Relaxed structures from a DFT study of these cases:
- tricarbonyl(2,3-dimethylbutadiene)ruthenium adsorbed on Mo(110), with half a layer of O in threefold hollows (2×1)
- the reaction Ru(dmbd)(CO)3 → Ru(dmbd)(CO)2* + CO* (Ru(dmbd)(CO)3 = tricarbonyl(2,3-dimethylbutadiene)ruthenium) on Mo(110), with half a layer of O in threefold hollows (2×1)
- the reaction Ru(dmbd)(CO)3 → C9H9O3Ru* + H* (by C-H scission, on the surface's metal atoms; Ru(dmbd)(CO)3 = tricarbonyl(2,3-dimethylbutadiene)ruthenium) on Mo(110), with half a layer of O in threefold hollows (2×1)

They can include metastable forms and reference structures, such as a clean host or a free molecule. Learned potentials proposed many of the starting structures, and made any amorphous part.

A slab (C9H10Mo64O11Ru), relaxed in r2SCAN+rVV10 with the first 32 atoms held:
95
Lattice="10.8912 0 0 -3.6304 10.2683 0 0 0 30" pbc="T T F"
Mo 0.908 1.284 6
Mo 3.63 1.284 6
Mo 6.353 1.284 6
Mo 9.076 1.284 6
Mo 0 3.851 6
Mo 2.723 3.851 6
Mo 5.446 3.851 6
Mo 8.168 3.851 6
Mo -0.908 6.418 6
Mo 1.815 6.418 6
Mo 4.538 6.418 6
Mo 7.261 6.418 6
Mo -1.815 8.985 6
Mo 0.908 8.985 6
Mo 3.63 8.985 6
Mo 6.353 8.985 6
Mo 0 0 8.223
Mo 2.723 0 8.223
Mo 5.446 0 8.223
Mo 8.168 0 8.223
Mo -0.908 2.567 8.223
Mo 1.815 2.567 8.223
Mo 4.538 2.567 8.223
Mo 7.261 2.567 8.223
Mo -1.815 5.134 8.223
Mo 0.908 5.134 8.223
Mo 3.63 5.134 8.223
Mo 6.353 5.134 8.223
Mo -2.723 7.701 8.223
Mo 0 7.701 8.223
Mo 2.723 7.701 8.223
Mo 5.446 7.701 8.223
Mo 9.076 1.268 10.395
Mo 5.487 3.888 10.421
Mo 8.177 3.861 10.397
Mo 7.267 6.43 10.39
Mo 0.9 8.989 10.442
Mo 6.351 8.984 10.404
Mo 0.897 1.268 10.484
Mo 3.631 1.288 10.459
Mo 6.355 1.297 10.503
Mo 0.002 3.831 10.484
Mo 2.716 3.849 10.472
Mo -0.906 6.409 10.486
Mo 1.829 6.406 10.466
Mo 4.563 6.424 10.472
Mo -1.84 8.97 10.461
Mo 3.622 8.995 10.489
Mo 10.835 0.081 12.641
Mo 7.344 2.475 12.641
Mo 9.927 2.637 12.636
Mo 6.428 5.096 12.623
Mo 9.009 5.214 12.644
Mo 0.031 7.645 12.636
Mo 5.499 7.618 12.648
Mo 2.637 7.801 12.619
Mo -0.861 10.232 12.647
Mo 4.534 2.715 12.666
Mo 0.946 5.139 12.717
Mo 8.104 7.8 12.651
Mo 4.576 10.207 12.657
Mo 1.906 2.517 12.801
Mo 3.567 5.065 12.793
Mo 1.729 10.22 12.772
O 6.826 0.871 13.837
O 0.317 1.667 13.841
O 6.084 3.494 13.814
O -0.588 4.229 13.803
O 5.057 6.027 13.821
O -1.38 6.849 13.801
O 4.094 8.56 13.796
O -2.332 9.396 13.816
C 3.521 1.594 14.133
O 3.941 0.34 14.394
C 2.301 4.747 14.494
O 1.387 5.483 14.911
Ru 3.179 3.148 15.361
H 5.812 2.892 15.946
H 5.263 4.716 15.985
C 1.556 2.618 16.139
H 5.321 1.161 16.275
H 3.876 5.855 16.315
C 5.104 2.214 16.397
C 4.274 4.851 16.401
O 0.573 2.351 16.663
C 4.164 2.597 17.345
C 3.718 3.989 17.356
H 3.759 0.583 17.93
H 2.2 5.37 17.947
C 3.603 1.593 18.307
C 2.718 4.5 18.349
H 2.542 1.728 18.506
H 1.975 3.758 18.635
H 4.132 1.681 19.261
H 3.243 4.813 19.257

A slab (C9H10Mo64O11Ru), relaxed in r2SCAN+rVV10 with the first 32 atoms held:
95
Lattice="10.8912 0 0 -3.6304 10.2683 0 0 0 30" pbc="T T F"
Mo 0.908 1.284 6
Mo 3.63 1.284 6
Mo 6.353 1.284 6
Mo 9.076 1.284 6
Mo 0 3.851 6
Mo 2.723 3.851 6
Mo 5.446 3.851 6
Mo 8.168 3.851 6
Mo -0.908 6.418 6
Mo 1.815 6.418 6
Mo 4.538 6.418 6
Mo 7.261 6.418 6
Mo -1.815 8.985 6
Mo 0.908 8.985 6
Mo 3.63 8.985 6
Mo 6.353 8.985 6
Mo 0 0 8.223
Mo 2.723 0 8.223
Mo 5.446 0 8.223
Mo 8.168 0 8.223
Mo -0.908 2.567 8.223
Mo 1.815 2.567 8.223
Mo 4.538 2.567 8.223
Mo 7.261 2.567 8.223
Mo -1.815 5.134 8.223
Mo 0.908 5.134 8.223
Mo 3.63 5.134 8.223
Mo 6.353 5.134 8.223
Mo -2.723 7.701 8.223
Mo 0 7.701 8.223
Mo 2.723 7.701 8.223
Mo 5.446 7.701 8.223
Mo 3.625 1.285 10.449
Mo 9.075 1.273 10.394
Mo -0.022 3.816 10.449
Mo 8.163 3.839 10.4
Mo 7.263 6.428 10.4
Mo 0.914 8.982 10.433
Mo 6.353 8.985 10.402
Mo 0.894 1.274 10.47
Mo 6.354 1.295 10.486
Mo 2.721 3.85 10.469
Mo 5.451 3.876 10.485
Mo -0.904 6.397 10.507
Mo 1.812 6.418 10.466
Mo 4.539 6.438 10.487
Mo -1.811 8.971 10.484
Mo 3.653 9.001 10.456
Mo 5.424 0.081 12.623
Mo 10.839 0.078 12.646
Mo 9.922 2.634 12.627
Mo 5.492 7.603 12.638
Mo 2.664 7.759 12.633
Mo -0.823 10.159 12.616
Mo 1.853 2.532 12.703
Mo 7.324 2.495 12.657
Mo 4.508 2.588 12.707
Mo 0.945 5.049 12.732
Mo 6.417 5.043 12.652
Mo 8.999 5.215 12.65
Mo 8.115 7.757 12.654
Mo 4.603 10.167 12.654
Mo 3.535 5.146 12.816
Mo 0.045 7.752 12.753
O 6.83 0.848 13.81
O 0.388 1.679 13.812
O -0.606 4.232 13.836
O 5.148 6.02 13.843
O -1.418 6.841 13.842
O 4.145 8.562 13.807
O -2.29 9.407 13.797
O 6.004 3.415 13.852
C 1.78 6.35 14.195
C 3.067 3.579 14.264
O 1.41 7.606 14.415
O 3.28 2.304 14.468
Ru 2.382 4.982 15.495
H -0.446 2.905 15.905
H -1.142 4.869 15.937
C 3.973 5.684 16.192
H -0.767 6.55 16.31
H 0.835 1.787 16.374
C 0.27 2.664 16.687
C -0.696 5.527 16.676
O 4.906 6.1 16.709
C 1.187 3.8 17.017
C 0.72 5.175 17.004
H 2.934 2.575 17.148
H 1.351 7.216 17.123
C 2.538 3.569 17.32
C 1.646 6.19 17.309
H -0.291 2.4 17.59
H -1.286 5.459 17.597
H 3.072 4.162 18.05
H 2.409 6.056 18.063

A slab (C9H10Mo64O11Ru), relaxed in r2SCAN+rVV10 with the first 32 atoms held:
95
Lattice="10.8912 0 0 -3.6304 10.2683 0 0 0 30" pbc="T T F"
Mo 0.908 1.284 6
Mo 3.63 1.284 6
Mo 6.353 1.284 6
Mo 9.076 1.284 6
Mo 0 3.851 6
Mo 2.723 3.851 6
Mo 5.446 3.851 6
Mo 8.168 3.851 6
Mo -0.908 6.418 6
Mo 1.815 6.418 6
Mo 4.538 6.418 6
Mo 7.261 6.418 6
Mo -1.815 8.985 6
Mo 0.908 8.985 6
Mo 3.63 8.985 6
Mo 6.353 8.985 6
Mo 0 0 8.223
Mo 2.723 0 8.223
Mo 5.446 0 8.223
Mo 8.168 0 8.223
Mo -0.908 2.567 8.223
Mo 1.815 2.567 8.223
Mo 4.538 2.567 8.223
Mo 7.261 2.567 8.223
Mo -1.815 5.134 8.223
Mo 0.908 5.134 8.223
Mo 3.63 5.134 8.223
Mo 6.353 5.134 8.223
Mo -2.723 7.701 8.223
Mo 0 7.701 8.223
Mo 2.723 7.701 8.223
Mo 5.446 7.701 8.223
Mo 9.055 1.285 10.399
Mo -0.019 3.841 10.436
Mo 8.139 3.849 10.39
Mo 7.249 6.446 10.409
Mo 0.892 8.982 10.438
Mo 6.339 9.005 10.416
Mo 0.908 1.292 10.472
Mo 3.621 1.307 10.452
Mo 6.324 1.297 10.489
Mo 2.71 3.87 10.488
Mo 5.427 3.886 10.486
Mo -0.907 6.407 10.479
Mo 1.811 6.411 10.473
Mo 4.524 6.443 10.507
Mo -1.808 8.99 10.484
Mo 3.637 9.011 10.456
Mo 5.371 0.086 12.621
Mo 10.785 0.062 12.609
Mo 9.842 2.638 12.568
Mo 8.961 5.217 12.579
Mo 2.649 7.791 12.628
Mo 8.086 7.789 12.623
Mo 1.773 2.513 12.688
Mo 7.289 2.528 12.662
Mo 4.44 2.636 12.738
Mo 6.372 5.11 12.651
Mo 0.026 7.708 12.741
Mo 5.463 7.662 12.669
Mo -0.889 10.226 12.688
Mo 4.561 10.219 12.677
Mo 0.889 5.069 12.796
Mo 3.484 5.154 12.883
O 1.309 0.874 13.807
O 6.762 0.893 13.808
O 0.283 3.37 13.826
O 6.036 3.521 13.829
O -0.642 6.017 13.814
O -1.423 8.626 13.841
O 4.115 8.623 13.831
O 5.117 6.09 13.87
C 1.984 6.352 14.235
O 1.481 7.56 14.418
C 3.419 3.548 14.561
O 3.911 2.468 14.894
Ru 2.446 4.967 15.55
H -1.001 3.857 15.733
H 0.228 2.145 15.924
H -1.233 5.553 16.184
C 3.919 5.901 16.269
H 1.803 1.535 16.426
C -0.835 4.596 16.513
C 0.971 2.176 16.716
O 4.759 6.464 16.801
C 0.601 4.719 16.907
H 0.611 6.858 16.854
C 1.451 3.561 17.018
C 1.186 5.985 17.141
H 3.481 2.959 17.376
C 2.783 3.786 17.446
H -1.396 4.277 17.399
H 0.525 1.753 17.622
H 1.885 6.145 17.952
H 2.999 4.508 18.223

A slab (C9H10Mo64O11Ru), relaxed in r2SCAN+rVV10 with the first 32 atoms held:
95
Lattice="10.8912 0 0 -3.6304 10.2683 0 0 0 30" pbc="T T F"
Mo 0.908 1.284 6
Mo 3.63 1.284 6
Mo 6.353 1.284 6
Mo 9.076 1.284 6
Mo 0 3.851 6
Mo 2.723 3.851 6
Mo 5.446 3.851 6
Mo 8.168 3.851 6
Mo -0.908 6.418 6
Mo 1.815 6.418 6
Mo 4.538 6.418 6
Mo 7.261 6.418 6
Mo -1.815 8.985 6
Mo 0.908 8.985 6
Mo 3.63 8.985 6
Mo 6.353 8.985 6
Mo 0 0 8.223
Mo 2.723 0 8.223
Mo 5.446 0 8.223
Mo 8.168 0 8.223
Mo -0.908 2.567 8.223
Mo 1.815 2.567 8.223
Mo 4.538 2.567 8.223
Mo 7.261 2.567 8.223
Mo -1.815 5.134 8.223
Mo 0.908 5.134 8.223
Mo 3.63 5.134 8.223
Mo 6.353 5.134 8.223
Mo -2.723 7.701 8.223
Mo 0 7.701 8.223
Mo 2.723 7.701 8.223
Mo 5.446 7.701 8.223
Mo 9.097 1.253 10.4
Mo 8.171 3.806 10.414
Mo -0.021 3.863 10.43
Mo 2.676 3.936 10.447
Mo 7.269 6.35 10.415
Mo -0.927 6.415 10.449
Mo 6.375 8.935 10.41
Mo 3.666 9.025 10.408
Mo 0.904 1.278 10.453
Mo 3.606 1.338 10.492
Mo 6.369 1.292 10.473
Mo 5.421 3.865 10.505
Mo 4.528 6.433 10.518
Mo 1.786 6.493 10.462
Mo -1.818 8.969 10.474
Mo 0.856 9.053 10.5
Mo 9.976 2.321 12.605
Mo 4.411 2.751 12.642
Mo 1.712 2.864 12.623
Mo 9.088 4.845 12.626
Mo 8.168 7.422 12.633
Mo 7.263 9.982 12.63
Mo 4.6 10.158 12.624
Mo 7.301 2.433 12.656
Mo 6.386 5.006 12.694
Mo 0.864 5.492 12.683
Mo 5.496 7.537 12.658
Mo 2.646 7.953 12.654
Mo 5.374 0.091 12.812
Mo 2.591 0.403 12.784
Mo 3.509 5.199 12.774
Mo -0.094 8.047 12.838
O 0.803 1.323 13.621
O -0.008 3.869 13.596
O -1.081 6.411 13.653
O -1.968 8.986 13.673
O 5.9 3.363 13.827
O 4.246 8.565 13.806
O 6.936 0.852 13.861
O 5.022 5.943 13.881
C 1.946 6.896 14.247
C 0.514 10.241 14.44
O 2.097 5.643 14.525
O 3.172 0.621 14.873
Ru 1.306 8.493 15.329
H 4.587 10.194 15.84
C -0.242 7.617 15.888
H 6.659 1.399 16.018
H 5.06 8.517 16.165
O -1.16 7.132 16.38
C 4.483 9.362 16.535
H 5.009 1.705 16.571
H 3.375 6.871 16.582
C 5.931 1.167 16.791
C 3.059 8.98 16.776
C 2.65 7.619 16.882
C 2.039 9.968 16.926
C 0.737 9.487 17.241
H -0.084 10.193 17.19
H 4.911 9.674 17.495
H 6.31 1.542 17.748
H 1.976 7.297 17.667
H 0.615 8.702 17.977

A slab (C9H10Mo64O11Ru), relaxed in r2SCAN+rVV10 with the first 32 atoms held:
95
Lattice="10.8912 0 0 -3.6304 10.2683 0 0 0 30" pbc="T T F"
Mo 0.908 1.284 6
Mo 3.63 1.284 6
Mo 6.353 1.284 6
Mo 9.076 1.284 6
Mo 0 3.851 6
Mo 2.723 3.851 6
Mo 5.446 3.851 6
Mo 8.168 3.851 6
Mo -0.908 6.418 6
Mo 1.815 6.418 6
Mo 4.538 6.418 6
Mo 7.261 6.418 6
Mo -1.815 8.985 6
Mo 0.908 8.985 6
Mo 3.63 8.985 6
Mo 6.353 8.985 6
Mo 0 0 8.223
Mo 2.723 0 8.223
Mo 5.446 0 8.223
Mo 8.168 0 8.223
Mo -0.908 2.567 8.223
Mo 1.815 2.567 8.223
Mo 4.538 2.567 8.223
Mo 7.261 2.567 8.223
Mo -1.815 5.134 8.223
Mo 0.908 5.134 8.223
Mo 3.63 5.134 8.223
Mo 6.353 5.134 8.223
Mo -2.723 7.701 8.223
Mo 0 7.701 8.223
Mo 2.723 7.701 8.223
Mo 5.446 7.701 8.223
Mo 3.611 1.303 10.426
Mo 9.057 1.297 10.429
Mo 2.701 3.866 10.431
Mo 8.15 3.862 10.428
Mo 1.796 6.43 10.429
Mo 7.244 6.435 10.436
Mo 0.89 9.001 10.427
Mo 6.337 8.997 10.433
Mo 0.901 1.293 10.484
Mo 6.349 1.29 10.484
Mo -0.008 3.86 10.487
Mo 5.442 3.86 10.483
Mo -0.914 6.427 10.485
Mo 4.533 6.425 10.485
Mo -1.82 8.992 10.484
Mo 3.626 8.991 10.484
Mo 5.34 0.082 12.627
Mo 10.783 0.08 12.629
Mo 4.422 2.643 12.627
Mo 9.873 2.643 12.634
Mo 3.509 5.212 12.631
Mo 8.962 5.201 12.625
Mo 2.608 7.781 12.63
Mo 1.829 2.539 12.703
Mo 7.276 2.532 12.693
Mo 0.924 5.103 12.703
Mo 6.363 5.1 12.69
Mo 0.022 7.673 12.69
Mo 5.457 7.669 12.696
Mo 8.045 7.778 12.658
Mo -0.886 10.247 12.687
Mo 4.558 10.236 12.701
O 1.301 0.91 13.813
O 6.752 0.911 13.815
O 0.387 3.479 13.821
O 5.837 3.47 13.807
O 4.93 6.039 13.812
O -0.51 6.054 13.812
O -1.374 8.644 13.806
O 4.027 8.61 13.818
H 8.164 7.043 14.988
H 8.389 5.165 15.099
C 7.558 7.465 15.788
H 7.519 8.547 15.814
C 7.923 4.792 16.012
H 4.46 7.333 16.054
H 8.115 3.74 16.191
H 4.883 4.176 16.225
C 6.471 6.719 16.351
C 6.655 5.309 16.45
C 5.229 7.407 16.828
O 0.416 6.676 16.894
C 5.605 4.404 17.015
H 5.42 8.466 16.999
C -0.69 6.546 17.155
H 6.043 3.461 17.34
Ru 8.331 6.327 17.522
H 4.831 6.972 17.743
H 5.065 4.849 17.849
C 8.108 7.795 18.73
C 8.481 5.054 18.932
O -2.938 8.691 19.425
O 8.556 4.26 19.754

A slab (C9H10Mo64O11Ru), relaxed in r2SCAN+rVV10 with the first 32 atoms held:
95
Lattice="10.8912 0 0 -3.6304 10.2683 0 0 0 30" pbc="T T F"
Mo 0.908 1.284 6
Mo 3.63 1.284 6
Mo 6.353 1.284 6
Mo 9.076 1.284 6
Mo 0 3.851 6
Mo 2.723 3.851 6
Mo 5.446 3.851 6
Mo 8.168 3.851 6
Mo -0.908 6.418 6
Mo 1.815 6.418 6
Mo 4.538 6.418 6
Mo 7.261 6.418 6
Mo -1.815 8.985 6
Mo 0.908 8.985 6
Mo 3.63 8.985 6
Mo 6.353 8.985 6
Mo 0 0 8.223
Mo 2.723 0 8.223
Mo 5.446 0 8.223
Mo 8.168 0 8.223
Mo -0.908 2.567 8.223
Mo 1.815 2.567 8.223
Mo 4.538 2.567 8.223
Mo 7.261 2.567 8.223
Mo -1.815 5.134 8.223
Mo 0.908 5.134 8.223
Mo 3.63 5.134 8.223
Mo 6.353 5.134 8.223
Mo -2.723 7.701 8.223
Mo 0 7.701 8.223
Mo 2.723 7.701 8.223
Mo 5.446 7.701 8.223
Mo 3.616 1.296 10.444
Mo 9.057 1.307 10.424
Mo 2.703 3.856 10.438
Mo 5.465 3.884 10.442
Mo 8.154 3.862 10.414
Mo 7.259 6.433 10.407
Mo 6.325 8.99 10.411
Mo 0.885 1.292 10.48
Mo 6.338 1.308 10.507
Mo 0.006 3.852 10.483
Mo -0.911 6.42 10.471
Mo 1.796 6.432 10.454
Mo 4.52 6.435 10.49
Mo -1.826 8.978 10.464
Mo 0.902 8.982 10.48
Mo 3.619 9.013 10.496
Mo 10.742 0.074 12.613
Mo 4.457 2.712 12.606
Mo 9.884 2.654 12.631
Mo 3.57 5.234 12.631
Mo 8.982 5.216 12.6
Mo 8.084 7.791 12.604
Mo -1.035 10.21 12.635
Mo 7.278 2.518 12.691
Mo 0.924 5.066 12.69
Mo 6.39 5.096 12.664
Mo 2.683 7.709 12.714
Mo 5.495 7.67 12.675
Mo 4.529 10.214 12.685
Mo 5.184 0.049 12.802
Mo 1.854 2.547 12.753
Mo 0.046 7.687 12.785
O 1.203 0.858 13.818
O 0.39 3.468 13.843
O 5.932 3.511 13.826
O -0.519 5.973 13.803
O 4.994 6.035 13.818
O -1.444 8.587 13.85
O 6.871 0.923 13.943
O 4.181 8.589 13.865
C 4.129 1.243 14.229
C 1.607 8.909 14.297
O 3.341 2.256 14.454
O 1.431 7.685 14.593
H 8.897 0.554 15.441
Ru 5.421 0.306 15.488
H 8.118 2.506 15.457
H 6.965 3.625 16.194
H 5.256 9.238 16.222
C 8.692 0.029 16.376
C 7.572 2.741 16.373
C 0.3 9.983 16.415
C 7.301 0.248 16.888
C 6.737 1.605 16.878
O -0.632 9.63 16.978
H 9.403 0.411 17.115
H 5.005 2.818 17.119
H 8.325 2.979 17.133
H 3.297 8.441 17.153
C 5.434 1.838 17.291
C 2.916 9.442 17.315
H 4.948 1.236 18.046
H 2.116 9.537 18.035

A slab (Mo64O8), relaxed in r2SCAN+rVV10 with the first 32 atoms held:
72
Lattice="10.8912 0 0 -3.6304 10.2683 0 0 0 30" pbc="T T F"
Mo 0.908 1.284 6
Mo 3.63 1.284 6
Mo 6.353 1.284 6
Mo 9.076 1.284 6
Mo 0 3.851 6
Mo 2.723 3.851 6
Mo 5.446 3.851 6
Mo 8.168 3.851 6
Mo -0.908 6.418 6
Mo 1.815 6.418 6
Mo 4.538 6.418 6
Mo 7.261 6.418 6
Mo -1.815 8.985 6
Mo 0.908 8.985 6
Mo 3.63 8.985 6
Mo 6.353 8.985 6
Mo 0 0 8.223
Mo 2.723 0 8.223
Mo 5.446 0 8.223
Mo 8.168 0 8.223
Mo -0.908 2.567 8.223
Mo 1.815 2.567 8.223
Mo 4.538 2.567 8.223
Mo 7.261 2.567 8.223
Mo -1.815 5.134 8.223
Mo 0.908 5.134 8.223
Mo 3.63 5.134 8.223
Mo 6.353 5.134 8.223
Mo -2.723 7.701 8.223
Mo 0 7.701 8.223
Mo 2.723 7.701 8.223
Mo 5.446 7.701 8.223
Mo 3.631 1.284 10.435
Mo 9.076 1.283 10.423
Mo 2.722 3.85 10.435
Mo 8.168 3.85 10.423
Mo 1.816 6.418 10.435
Mo 7.261 6.417 10.423
Mo 0.907 8.984 10.435
Mo 6.353 8.985 10.423
Mo 0.894 1.285 10.484
Mo 6.367 1.282 10.485
Mo 5.459 3.849 10.484
Mo -0.014 3.852 10.484
Mo -0.922 6.419 10.484
Mo 4.552 6.416 10.485
Mo -1.829 8.986 10.485
Mo 3.644 8.983 10.484
Mo 5.374 0.036 12.646
Mo 1.887 2.527 12.645
Mo 4.465 2.611 12.643
Mo 0.981 5.095 12.645
Mo 3.559 5.171 12.646
Mo 0.072 7.661 12.646
Mo 2.65 7.744 12.644
Mo -0.835 10.23 12.644
Mo 10.829 0.07 12.678
Mo 7.323 2.496 12.679
Mo 9.921 2.638 12.678
Mo 6.415 5.064 12.678
Mo 9.014 5.205 12.678
Mo 5.508 7.63 12.679
Mo 8.106 7.772 12.678
Mo 4.6 10.197 12.678
O 6.79 0.869 13.801
O 0.467 1.697 13.801
O 5.887 3.437 13.801
O -0.438 4.265 13.801
O 4.975 6.003 13.802
O -1.348 6.831 13.801
O 4.072 8.571 13.801
O -2.253 9.4 13.8

A slab (Mo64O8), relaxed in r2SCAN+rVV10 with the first 32 atoms held:
72
Lattice="10.8912 0 0 -3.6304 10.2683 0 0 0 30" pbc="T T F"
Mo 0.908 1.284 6
Mo 3.63 1.284 6
Mo 6.353 1.284 6
Mo 9.076 1.284 6
Mo 0 3.851 6
Mo 2.723 3.851 6
Mo 5.446 3.851 6
Mo 8.168 3.851 6
Mo -0.908 6.418 6
Mo 1.815 6.418 6
Mo 4.538 6.418 6
Mo 7.261 6.418 6
Mo -1.815 8.985 6
Mo 0.908 8.985 6
Mo 3.63 8.985 6
Mo 6.353 8.985 6
Mo 0 0 8.223
Mo 2.723 0 8.223
Mo 5.446 0 8.223
Mo 8.168 0 8.223
Mo -0.908 2.567 8.223
Mo 1.815 2.567 8.223
Mo 4.538 2.567 8.223
Mo 7.261 2.567 8.223
Mo -1.815 5.134 8.223
Mo 0.908 5.134 8.223
Mo 3.63 5.134 8.223
Mo 6.353 5.134 8.223
Mo -2.723 7.701 8.223
Mo 0 7.701 8.223
Mo 2.723 7.701 8.223
Mo 5.446 7.701 8.223
Mo 9.09 1.235 10.439
Mo 3.598 1.356 10.439
Mo 8.182 3.802 10.439
Mo 2.69 3.923 10.438
Mo 7.274 6.369 10.439
Mo 1.783 6.49 10.439
Mo 6.367 8.936 10.439
Mo 0.875 9.057 10.438
Mo 0.895 1.289 10.455
Mo 6.356 1.29 10.491
Mo -0.013 3.856 10.455
Mo 5.448 3.857 10.491
Mo -0.921 6.424 10.455
Mo 4.541 6.424 10.491
Mo -1.828 8.99 10.454
Mo 3.633 8.991 10.491
Mo 5.336 0.148 12.639
Mo 4.428 2.718 12.639
Mo 3.521 5.282 12.64
Mo 2.612 7.852 12.64
Mo 2.686 0.288 12.662
Mo 9.995 2.295 12.66
Mo 7.307 2.443 12.7
Mo 1.777 2.855 12.661
Mo 9.088 4.861 12.661
Mo 6.399 5.011 12.7
Mo 0.871 5.422 12.662
Mo 8.18 7.429 12.66
Mo 5.492 7.577 12.7
Mo -0.038 7.989 12.661
Mo 7.273 9.995 12.661
Mo 4.585 10.145 12.7
O 0.911 1.29 13.637
O 0.004 3.857 13.637
O -0.906 6.424 13.636
O -1.812 8.992 13.636
O 6.792 0.817 13.829
O 5.886 3.384 13.829
O 4.977 5.951 13.829
O 4.071 8.518 13.829

A slab (C9H10Mo64O11Ru), relaxed in r2SCAN+rVV10 with the first 32 atoms held:
95
Lattice="10.8912 0 0 -3.6304 10.2683 0 0 0 30" pbc="T T F"
Mo 0.908 1.284 6
Mo 3.63 1.284 6
Mo 6.353 1.284 6
Mo 9.076 1.284 6
Mo 0 3.851 6
Mo 2.723 3.851 6
Mo 5.446 3.851 6
Mo 8.168 3.851 6
Mo -0.908 6.418 6
Mo 1.815 6.418 6
Mo 4.538 6.418 6
Mo 7.261 6.418 6
Mo -1.815 8.985 6
Mo 0.908 8.985 6
Mo 3.63 8.985 6
Mo 6.353 8.985 6
Mo 0 0 8.223
Mo 2.723 0 8.223
Mo 5.446 0 8.223
Mo 8.168 0 8.223
Mo -0.908 2.567 8.223
Mo 1.815 2.567 8.223
Mo 4.538 2.567 8.223
Mo 7.261 2.567 8.223
Mo -1.815 5.134 8.223
Mo 0.908 5.134 8.223
Mo 3.63 5.134 8.223
Mo 6.353 5.134 8.223
Mo -2.723 7.701 8.223
Mo 0 7.701 8.223
Mo 2.723 7.701 8.223
Mo 5.446 7.701 8.223
Mo 9.08 1.291 10.392
Mo 8.162 3.846 10.397
Mo 2.713 3.86 10.444
Mo 7.264 6.419 10.392
Mo 3.652 9.026 10.448
Mo 6.359 8.994 10.393
Mo 0.91 1.276 10.476
Mo 3.651 1.275 10.461
Mo 6.372 1.294 10.478
Mo -0.024 3.835 10.457
Mo 5.439 3.873 10.484
Mo -0.921 6.398 10.47
Mo 1.813 6.42 10.459
Mo 4.533 6.433 10.501
Mo -1.803 8.973 10.498
Mo 0.919 8.976 10.478
Mo 10.806 0.072 12.648
Mo 1.843 2.5 12.603
Mo 7.317 2.483 12.638
Mo 4.439 2.67 12.63
Mo 9.926 2.659 12.648
Mo 6.385 5.059 12.643
Mo 9.017 5.197 12.622
Mo 5.518 7.606 12.64
Mo 8.098 7.749 12.643
Mo 4.617 10.209 12.635
Mo 0.947 5.124 12.665
Mo 2.703 7.822 12.696
Mo -0.901 10.17 12.685
Mo 5.387 0.056 12.828
Mo 3.552 5.111 12.775
Mo 0.064 7.624 12.803
O 0.451 1.699 13.787
O 5.942 3.438 13.795
O -0.519 4.252 13.808
O 5.032 5.992 13.834
O -1.535 6.758 13.841
O 4.246 8.595 13.819
O -2.352 9.396 13.809
O 6.976 0.903 13.852
C 1.751 6.666 14.128
C 4.288 0.822 14.31
O 2.139 5.424 14.44
O 3.776 1.467 15.163
Ru 1.219 8.314 15.206
C -0.575 8.288 15.744
H 4.581 9.694 15.929
H 4.784 7.573 15.96
H 3.947 6.033 16.179
H 7.156 0.789 16.321
O -1.578 8.213 16.297
C 4.084 7.031 16.59
C 3.841 10.065 16.635
H 1.583 5.947 16.698
H 4.836 0.456 16.847
C 2.781 7.735 16.756
C 2.667 9.152 16.779
C 1.551 7.011 16.904
C 1.355 9.662 16.987
H 4.537 6.92 17.582
H 4.324 10.156 17.614
H 0.852 7.283 17.686
H 0.715 9.225 17.744

A slab (C9H10Mo64O11Ru), relaxed in r2SCAN+rVV10 with the first 32 atoms held:
95
Lattice="10.8912 0 0 -3.6304 10.2683 0 0 0 30" pbc="T T F"
Mo 0.908 1.284 6
Mo 3.63 1.284 6
Mo 6.353 1.284 6
Mo 9.076 1.284 6
Mo 0 3.851 6
Mo 2.723 3.851 6
Mo 5.446 3.851 6
Mo 8.168 3.851 6
Mo -0.908 6.418 6
Mo 1.815 6.418 6
Mo 4.538 6.418 6
Mo 7.261 6.418 6
Mo -1.815 8.985 6
Mo 0.908 8.985 6
Mo 3.63 8.985 6
Mo 6.353 8.985 6
Mo 0 0 8.223
Mo 2.723 0 8.223
Mo 5.446 0 8.223
Mo 8.168 0 8.223
Mo -0.908 2.567 8.223
Mo 1.815 2.567 8.223
Mo 4.538 2.567 8.223
Mo 7.261 2.567 8.223
Mo -1.815 5.134 8.223
Mo 0.908 5.134 8.223
Mo 3.63 5.134 8.223
Mo 6.353 5.134 8.223
Mo -2.723 7.701 8.223
Mo 0 7.701 8.223
Mo 2.723 7.701 8.223
Mo 5.446 7.701 8.223
Mo 3.624 1.289 10.445
Mo 9.065 1.305 10.425
Mo 2.704 3.848 10.437
Mo 5.455 3.883 10.444
Mo 8.156 3.873 10.427
Mo 1.803 6.435 10.443
Mo 7.242 6.428 10.409
Mo -1.843 8.971 10.45
Mo 0.888 8.993 10.45
Mo 6.323 8.986 10.408
Mo 0.9 1.276 10.483
Mo 6.34 1.307 10.502
Mo 0.007 3.846 10.486
Mo -0.91 6.423 10.481
Mo 4.51 6.431 10.493
Mo 3.611 9.012 10.495
Mo 10.773 0.085 12.607
Mo 9.907 2.645 12.643
Mo 4.454 2.675 12.618
Mo 3.54 5.219 12.627
Mo 8.948 5.231 12.627
Mo 8.049 7.779 12.605
Mo 7.245 2.527 12.691
Mo 0.927 5.084 12.69
Mo 6.344 5.106 12.666
Mo -0.034 7.652 12.667
Mo 5.474 7.676 12.67
Mo 2.602 7.77 12.726
Mo -0.945 10.204 12.723
Mo 4.538 10.243 12.675
Mo 5.301 0.033 12.751
Mo 1.848 2.549 12.755
H 8.681 3.552 13.724
O 1.19 0.855 13.828
O 5.914 3.515 13.836
O -0.484 6.025 13.804
O 4.934 6.047 13.809
O -1.438 8.558 13.836
O 4.176 8.628 13.837
O 6.831 0.927 13.921
O 0.43 3.481 13.85
C 3.92 1.081 14.154
O 3.321 2.277 14.366
C 1.849 8.844 14.843
O 1.907 7.668 15.02
H 9.005 0.61 15.387
Ru 5.345 0.383 15.504
H 7.583 4.006 16.147
H 8.967 2.781 16.224
H 5.19 3.105 16.211
H 5.122 9.333 16.229
C 8.729 0.147 16.339
C 7.908 2.988 16.32
C 0.244 10.24 16.545
C 7.02 2.04 16.683
C 5.555 2.208 16.704
C 7.402 0.623 16.833
H 9.497 0.437 17.064
O -0.677 10.001 17.18
H 3.176 8.97 17.537
C 2.911 10.019 17.471
H 5.089 2.073 17.679
H 5.809 0.105 18.182
